Relaxed surfaces of PdZn2O3 (P42/mmc)

Miller indices refer to the conventional cell with roughly a = 3.2 Å, c = 14.4 Å. A slab's termination, or an adsorbate's site, needn't be the most stable one. Unless it was free, the lattice is the bulk crystal's, which may come from another functional.

A (101) slab (24 O, 8 Pd and 16 Zn atoms), relaxed in r2SCAN:
48
Lattice="3.1709 0 0 0 14.7702 0 0 0 26.1037" pbc="T T F"
O 1.585 0.801 7.209
Zn 1.585 9.694 7.54
O 0 10.665 7.567
Zn 0 1.637 7.704
O 1.585 5.476 8.033
Pd 0 6.709 8.281
O 1.585 8.026 8.489
Pd 1.585 14.063 8.52
O 0 2.844 9.195
Zn 1.585 4.054 9.277
Zn 0 11.394 9.365
O 1.585 12.456 9.774
Zn 1.585 8.684 10.342
O 1.585 0.327 10.361
Zn 0 1.461 10.614
O 0 9.842 10.629
O 1.585 4.693 11.171
Pd 0 5.98 11.427
Pd 1.585 13.432 11.562
O 1.585 7.268 11.69
O 0 2.218 12.398
Zn 0 10.641 12.416
Zn 1.585 3.377 12.602
O 1.585 11.754 12.725
O 1.585 14.383 13.378
Zn 1.585 7.989 13.502
Zn 0 0.725 13.688
O 0 9.149 13.706
O 1.585 4.098 14.414
Pd 1.585 12.704 14.542
Pd 0 5.387 14.677
O 1.585 6.673 14.933
O 0 1.525 15.475
Zn 0 9.905 15.49
O 1.585 11.039 15.743
Zn 1.585 2.683 15.761
O 1.585 13.68 16.329
Zn 0 14.743 16.739
Zn 1.585 7.313 16.826
O 0 8.523 16.909
O 1.585 3.34 17.615
Pd 1.585 12.074 17.584
Pd 0 4.657 17.822
O 1.585 5.89 18.07
Zn 0 9.73 18.4
O 0 0.702 18.537
Zn 1.585 1.673 18.564
O 1.585 10.566 18.895

A (116) slab (42 O, 14 Pd and 28 Zn atoms), relaxed in r2SCAN:
84
Lattice="4.4843 0 0 0 19.7253 0 0 0 24.2714" pbc="T T F"
O 4.262 8.204 7.1
O 2.465 18.067 7.1
O 0.034 4.907 7.235
O 2.208 14.77 7.235
O 0.187 1.596 7.3
Pd 0.952 9.813 7.306
O 2.055 11.458 7.3
Pd 1.29 19.675 7.306
Zn 0.928 3.297 7.45
Zn 1.314 13.16 7.45
Zn 0.695 6.635 7.463
Zn 1.547 16.498 7.463
O 2.164 6.56 8.724
O 0.078 16.423 8.724
Zn 3.484 1.739 8.811
Zn 3.303 4.977 8.764
Pd 3.223 8.311 8.84
Zn 3.242 11.601 8.811
Zn 3.424 14.84 8.764
Pd 3.504 18.173 8.84
O 2.291 3.314 8.853
O 4.436 13.177 8.853
O 2.387 0.151 9.007
O 4.339 10.013 9.007
O 4.445 4.998 10.392
O 2.282 14.861 10.392
Zn 1.182 0.212 10.54
O 0.058 1.814 10.5
Zn 1.15 3.448 10.476
Pd 1.063 6.728 10.481
Zn 1.06 10.074 10.54
O 2.184 11.677 10.5
Zn 1.093 13.31 10.476
Pd 1.179 16.591 10.481
O 2.147 8.456 10.593
O 0.095 18.319 10.593
O 2.323 0.267 12.136
Zn 3.424 1.893 12.109
O 2.27 3.468 12.067
Pd 3.363 5.198 12.136
O 4.404 10.129 12.136
Zn 3.303 11.756 12.109
O 4.456 13.331 12.067
Pd 3.363 15.061 12.136
O 4.456 6.927 12.205
Zn 3.303 8.503 12.163
O 2.27 16.79 12.205
Zn 3.424 18.365 12.163
Zn 1.182 0.321 13.731
O 0.095 1.939 13.679
Zn 1.06 10.184 13.731
O 2.147 11.802 13.679
Pd 1.179 3.667 13.79
Zn 1.093 6.948 13.795
O 2.184 8.582 13.772
Pd 1.063 13.53 13.79
Zn 1.15 16.811 13.795
O 0.058 18.444 13.772
O 2.282 5.398 13.88
O 4.445 15.261 13.88
O 2.387 0.382 15.265
O 4.339 10.245 15.265
Pd 3.504 2.085 15.431
O 4.436 7.082 15.419
Pd 3.223 11.948 15.431
O 2.291 16.945 15.419
O 0.078 3.836 15.547
Zn 3.424 5.419 15.507
Zn 3.242 8.657 15.461
O 2.164 13.698 15.547
Zn 3.303 15.281 15.507
Zn 3.484 18.52 15.461
Zn 1.547 3.761 16.808
Zn 1.314 7.099 16.821
Zn 0.695 13.624 16.808
Zn 0.928 16.961 16.821
Pd 1.29 0.583 16.966
O 2.208 5.489 17.037
O 2.055 8.8 16.972
Pd 0.952 10.446 16.966
O 0.034 15.351 17.037
O 0.187 18.663 16.972
O 2.465 2.192 17.172
O 4.262 12.054 17.172

A (100) slab (24 O, 8 Pd and 16 Zn atoms), relaxed in r2SCAN with the first 24 atoms held:
48
Lattice="3.1709 0 0 0 14.4258 0 0 0 25.3782" pbc="T T F"
O 1.585 1.314 10.311
Zn 0 2.44 10.311
O 1.585 5.899 10.311
Pd 0 7.213 10.311
O 1.585 8.527 10.311
Zn 0 11.986 10.311
O 1.585 13.112 10.311
Pd 1.585 0 11.896
O 0 3.606 11.896
Zn 1.585 4.773 11.896
Zn 1.585 9.653 11.896
O 0 10.819 11.896
O 1.585 1.314 13.482
Zn 0 2.44 13.482
O 1.585 5.899 13.482
Pd 0 7.213 13.482
O 1.585 8.527 13.482
Zn 0 11.986 13.482
O 1.585 13.112 13.482
Pd 1.585 0 15.067
O 0 3.606 15.067
Zn 1.585 4.773 15.067
Zn 1.585 9.653 15.067
O 0 10.819 15.067
O 1.585 5.977 7.116
Pd 0 7.213 7.143
O 1.585 8.448 7.116
O 1.585 1.339 7.199
O 1.585 13.086 7.199
Zn 0 2.219 7.467
Zn 0 12.207 7.467
Zn 1.585 4.828 8.625
Zn 1.585 9.598 8.625
Pd 1.585 0 8.708
O 0 3.662 8.757
O 0 10.764 8.757
O 1.585 1.355 16.565
O 1.585 13.071 16.565
Zn 0 2.429 16.7
O 1.585 5.906 16.721
Pd 0 7.213 16.721
O 1.585 8.52 16.721
Zn 0 11.997 16.7
Zn 1.585 4.508 18.055
Zn 1.585 9.918 18.055
Pd 1.585 0 18.221
O 0 3.596 18.281
O 0 10.83 18.281

A (102) slab (24 O, 8 Pd and 16 Zn atoms), relaxed in r2SCAN with the first 17 atoms held:
48
Lattice="3.1709 0 0 0 15.7583 0 0 0 25.8912" pbc="T T F"
Zn 1.585 1.817 11.041
O 1.585 5.892 11.1
O 1.585 13.771 11.1
Zn 0 14.802 11.554
Pd 1.585 11.93 12.023
Zn 0 9.058 12.493
O 1.585 2.21 12.946
O 1.585 10.089 12.946
Zn 1.585 6.284 13.005
Pd 0 3.413 13.474
O 0 7.352 13.474
O 0 15.231 13.474
Zn 1.585 0.541 13.944
O 1.585 4.616 14.003
O 1.585 12.495 14.003
Zn 0 13.525 14.456
Pd 1.585 10.654 14.926
O 1.585 4.802 7.311
Zn 1.585 8.992 7.458
O 0 9.933 7.648
Pd 0 5.931 7.762
O 0 1.987 7.86
Zn 1.585 2.997 7.985
O 1.585 7.201 8.155
O 1.585 14.934 8.377
Zn 0 0.268 8.596
Pd 1.585 13.194 9.163
Zn 0 10.35 9.544
O 1.585 3.506 10.054
Zn 1.585 7.554 10.093
O 1.585 11.327 10.091
Pd 0 4.679 10.56
O 0 8.633 10.577
O 0 0.738 10.658
Zn 0 7.751 15.377
O 1.585 8.826 15.724
O 1.585 0.897 15.884
Zn 1.585 4.895 15.981
Pd 0 2.137 16.447
O 0 6.042 16.374
O 0 13.892 16.528
Zn 1.585 14.975 16.642
Zn 0 12.011 16.937
O 1.585 3.272 16.988
O 1.585 11.081 17.052
Pd 1.585 9.176 17.968
Zn 0 6.786 18.155
O 1.585 7.402 18.902

A (201) slab (42 O, 14 Pd and 28 Zn atoms), relaxed in r2SCAN with the first 32 atoms held:
84
Lattice="3.1709 0 0 0 29.0253 0 0 0 25.1682" pbc="T T F"
O 0 17.578 10.542
Zn 1.585 18.738 10.67
O 1.585 5.344 10.793
Pd 0 6.65 10.936
O 1.585 7.956 11.08
Zn 1.585 23.588 11.203
O 0 24.748 11.33
Zn 0 11.395 11.458
O 1.585 12.514 11.581
Pd 1.585 28.333 11.724
O 1.585 15.126 11.868
Zn 0 16.245 11.991
O 0 2.892 12.118
Zn 1.585 4.052 12.246
O 1.585 19.683 12.369
Pd 0 20.99 12.512
O 1.585 22.296 12.656
Zn 1.585 8.902 12.779
O 0 10.062 12.906
Zn 0 25.734 13.034
O 1.585 26.853 13.157
Pd 1.585 13.647 13.3
O 1.585 0.44 13.444
Zn 0 1.559 13.567
O 0 17.232 13.694
Zn 1.585 18.391 13.822
O 1.585 4.997 13.945
Pd 0 6.304 14.088
O 1.585 7.61 14.232
Zn 1.585 23.242 14.355
O 0 24.401 14.482
Zn 0 11.048 14.61
O 1.585 1.001 7.172
O 0 17.92 7.408
Zn 0 1.888 7.569
O 1.585 5.737 7.615
Zn 1.585 18.777 7.713
Pd 0 6.966 7.806
O 1.585 8.196 7.922
O 0 25.125 8.138
Zn 1.585 24.178 8.238
O 1.585 12.846 8.477
Pd 1.585 28.63 8.606
Zn 0 11.952 8.658
Zn 0 16.492 8.749
O 1.585 15.503 8.898
O 0 3.234 8.951
Zn 1.585 4.444 8.992
O 1.585 20.073 9.172
Pd 0 21.363 9.303
O 1.585 22.672 9.439
Zn 1.585 9.22 9.518
O 0 10.358 9.774
Zn 0 26.082 9.834
O 1.585 27.177 10.05
Pd 1.585 14.009 10.138
O 1.585 0.808 10.339
Zn 0 1.942 10.44
O 1.585 12.16 14.713
Pd 1.585 27.984 14.86
O 1.585 14.805 14.989
Zn 0 15.9 15.175
O 0 2.599 15.252
Zn 1.585 3.78 15.517
O 1.585 19.331 15.597
Pd 0 20.629 15.735
O 1.585 21.931 15.869
Zn 1.585 8.511 16.034
O 0 9.724 16.084
Zn 0 25.372 16.242
O 1.585 26.462 16.154
Zn 0 1.041 16.342
Pd 1.585 13.359 16.431
O 1.585 0.102 16.603
Zn 1.585 17.798 16.776
O 0 16.864 16.885
O 1.585 4.703 17.164
Pd 0 5.953 17.235
O 1.585 7.188 17.384
Zn 1.585 23.154 17.36
Zn 0 11.07 17.463
O 0 24.045 17.679
O 1.585 11.959 17.866
Pd 1.585 27.25 18.083

A (100) slab (48 O, 16 Pd and 32 Zn atoms), relaxed in r2SCAN:
96
Lattice="3.1709 0 0 0 28.8516 0 0 0 26.9636" pbc="T T F"
O 1.585 5.967 7.107
Pd 0 7.213 7.128
O 1.585 8.459 7.107
O 1.585 1.271 7.221
O 1.585 13.155 7.221
Zn 0 2.18 7.551
Zn 0 12.246 7.551
Zn 1.585 4.841 8.624
Zn 1.585 9.585 8.624
O 0 17.927 8.617
O 0 25.351 8.617
Pd 1.585 0.064 8.814
O 0 3.65 8.79
O 0 10.776 8.79
Pd 1.585 14.362 8.814
Zn 1.585 18.855 8.796
Zn 1.585 24.422 8.796
Pd 0 21.639 10.049
O 1.585 20.326 10.054
O 1.585 22.951 10.054
Zn 0 16.779 10.197
Zn 0 26.499 10.197
O 1.585 5.896 10.324
Pd 0 7.213 10.324
O 1.585 8.53 10.324
O 1.585 15.681 10.383
O 1.585 27.597 10.383
O 1.585 1.444 10.452
Zn 0 2.587 10.459
Zn 0 11.839 10.459
O 1.585 12.982 10.452
O 0 18.064 11.743
Zn 1.585 19.229 11.731
Zn 1.585 24.048 11.731
O 0 25.214 11.743
Pd 1.585 0.056 11.947
Pd 1.585 14.37 11.947
O 0 3.709 12.049
Zn 1.585 4.877 11.974
Zn 1.585 9.549 11.974
O 0 10.717 12.049
O 1.585 20.335 13.326
Pd 0 21.639 13.322
O 1.585 22.942 13.326
O 1.585 15.782 13.425
Zn 0 16.927 13.358
Zn 0 26.351 13.358
O 1.585 27.496 13.425
O 1.585 1.356 13.538
O 1.585 13.07 13.538
Zn 0 2.501 13.605
O 1.585 5.91 13.638
Pd 0 7.213 13.642
O 1.585 8.516 13.638
Zn 0 11.925 13.605
O 0 18.135 14.914
O 0 25.143 14.914
Pd 1.585 14.482 15.017
Zn 1.585 19.303 14.99
Zn 1.585 23.975 14.99
Pd 1.585 28.796 15.017
O 0 3.638 15.22
Zn 1.585 4.803 15.233
Zn 1.585 9.622 15.233
O 0 10.788 15.22
O 1.585 15.87 16.512
Zn 0 17.013 16.504
Zn 0 26.265 16.504
O 1.585 27.408 16.512
O 1.585 1.255 16.581
O 1.585 13.171 16.581
O 1.585 20.322 16.639
Pd 0 21.639 16.64
O 1.585 22.956 16.639
Zn 0 2.353 16.766
Zn 0 12.073 16.766
O 1.585 5.901 16.91
Pd 0 7.213 16.915
O 1.585 8.525 16.91
Pd 1.585 14.49 18.149
Pd 1.585 28.787 18.149
Zn 1.585 4.429 18.168
Zn 1.585 9.997 18.168
O 0 18.076 18.173
O 0 25.201 18.173
O 0 3.501 18.346
O 0 10.925 18.346
Zn 1.585 19.267 18.34
Zn 1.585 24.01 18.34
Zn 0 16.606 19.413
Zn 0 26.672 19.413
O 1.585 15.697 19.743
O 1.585 27.58 19.743
Pd 0 21.639 19.836
O 1.585 20.392 19.856
O 1.585 22.885 19.856

A (201) slab (84 O, 28 Pd and 56 Zn atoms), relaxed in r2SCAN:
168
Lattice="6.3418 0 0 0 29.0253 0 0 0 25.3118" pbc="T T F"
Pd 1.585 0.182 7.203
O 1.585 15.621 7.417
O 4.756 15.626 7.398
O 0.009 3.616 7.48
O 3.162 3.616 7.48
O 1.585 20.36 7.672
O 4.756 20.362 7.676
Zn 1.585 4.505 7.812
Zn 4.756 4.487 7.781
Zn 3.172 16.513 7.788
Zn 6.341 16.513 7.788
Pd 0 21.6 7.81
Pd 3.171 21.6 7.81
O 1.585 22.844 7.891
O 4.756 22.846 7.897
O 0.002 10.896 8.392
O 3.169 10.896 8.392
Zn 1.585 9.949 8.467
Zn 4.756 9.957 8.461
O 1.585 27.494 8.493
O 4.756 27.552 8.452
Zn 3.218 26.592 8.761
Zn 6.295 26.592 8.761
Zn 3.22 2.251 8.889
Zn 6.293 2.251 8.889
Pd 1.585 14.318 8.934
Pd 4.756 14.314 8.909
O 1.585 1.208 8.99
O 4.756 1.188 8.967
O 0 17.892 9.122
O 3.171 17.892 9.122
Zn 1.585 19.095 9.074
Zn 4.756 19.094 9.076
O 4.756 5.775 9.239
O 1.585 5.782 9.261
Pd 3.172 7.075 9.409
Pd 6.341 7.075 9.409
Zn 1.585 23.817 9.51
Zn 4.756 23.821 9.516
O 1.585 8.374 9.586
O 4.756 8.375 9.573
O 0.007 24.991 9.785
O 3.164 24.991 9.785
Zn 0.003 11.811 10.124
Zn 3.168 11.811 10.124
Pd 1.585 28.659 10.245
Pd 4.756 28.667 10.176
O 1.585 12.892 10.394
O 4.756 12.89 10.371
O 0.006 3.327 10.636
O 3.165 3.327 10.636
O 4.756 15.563 10.638
O 1.585 15.563 10.655
Zn 0 16.713 10.706
Zn 3.171 16.713 10.706
Zn 1.585 4.466 10.769
Zn 4.756 4.46 10.751
O 1.585 19.987 10.862
O 4.756 19.988 10.863
Pd 0 21.295 10.972
Pd 3.171 21.295 10.972
O 1.585 22.6 11.092
O 4.756 22.602 11.094
Zn 1.585 9.25 11.384
Zn 4.756 9.252 11.372
O 0 10.404 11.537
O 3.171 10.404 11.537
Zn 3.175 25.942 11.535
Zn 6.337 25.942 11.535
O 1.585 27.097 11.589
O 4.756 27.091 11.567
O 1.585 0.78 11.928
O 4.756 0.777 11.908
Zn 3.182 1.935 12.026
Zn 6.331 1.935 12.026
Pd 4.756 14.059 12.031
Pd 1.585 14.061 12.063
O 3.173 17.714 12.366
O 6.34 17.714 12.366
O 1.585 5.358 12.505
O 4.756 5.356 12.489
Zn 1.585 18.888 12.465
Zn 4.756 18.89 12.468
Pd 0 6.65 12.656
Pd 3.171 6.65 12.656
O 1.585 7.944 12.823
O 4.756 7.943 12.807
Zn 1.585 23.435 12.844
Zn 4.756 23.438 12.846
O 0.002 24.611 12.946
O 3.169 24.611 12.946
Pd 4.756 28.265 13.249
Zn 0.011 11.365 13.286
Zn 3.16 11.365 13.286
Pd 1.585 28.266 13.281
O 1.585 12.523 13.404
O 4.756 12.52 13.383
O 1.585 15.235 13.745
O 4.756 15.229 13.723
O 0 2.896 13.775
O 3.171 2.896 13.775
Zn 0.005 16.383 13.777
Zn 3.166 16.383 13.777
Zn 1.585 4.048 13.94
Zn 4.756 4.051 13.928
O 1.585 19.724 14.218
O 4.756 19.726 14.22
Pd 0 21.03 14.34
Pd 3.171 21.03 14.34
O 1.585 22.337 14.449
Zn 4.756 8.835 14.542
O 4.756 22.338 14.45
Zn 1.585 8.84 14.56
Zn 0 25.613 14.606
Zn 3.171 25.613 14.606
O 3.177 9.973 14.676
O 6.336 9.973 14.676
O 1.585 26.763 14.674
O 4.756 26.763 14.656
O 1.585 0.411 14.94
O 4.756 0.408 14.918
Pd 1.585 13.659 15.136
Pd 4.756 13.666 15.067
Zn 3.174 1.49 15.188
Zn 6.339 1.49 15.188
O 3.178 17.335 15.527
O 6.335 17.335 15.527
O 1.585 4.925 15.738
O 4.756 4.926 15.726
Zn 1.585 18.504 15.795
Zn 4.756 18.508 15.802
Pd 0.001 6.225 15.903
Pd 3.17 6.225 15.903
O 1.585 7.525 16.073
O 4.756 7.518 16.05
Zn 1.585 23.231 16.236
Zn 4.756 23.231 16.238
O 0 24.434 16.19
O 3.171 24.434 16.19
O 1.585 12.112 16.345
O 4.756 12.092 16.321
Zn 0.049 11.049 16.423
Zn 3.122 11.049 16.423
Pd 1.585 28.011 16.403
Pd 4.756 28.008 16.378
Zn 0.047 15.734 16.55
Zn 3.124 15.734 16.55
Zn 4.756 3.351 16.845
O 4.756 14.831 16.818
O 3.173 2.404 16.919
O 6.34 2.404 16.919
Zn 1.585 3.343 16.85
O 1.585 14.774 16.859
O 1.585 19.479 17.414
O 4.756 19.482 17.421
Zn 1.585 8.813 17.531
Zn 4.756 8.795 17.5
Pd 0 20.725 17.502
Pd 3.171 20.725 17.502
Zn 0.001 25.813 17.524
Zn 3.17 25.813 17.524
O 1.585 21.964 17.636
O 4.756 21.965 17.639
O 3.18 9.684 17.831
O 6.333 9.684 17.831
O 1.585 26.699 17.914
O 4.756 26.704 17.895
Pd 4.756 13.118 18.109
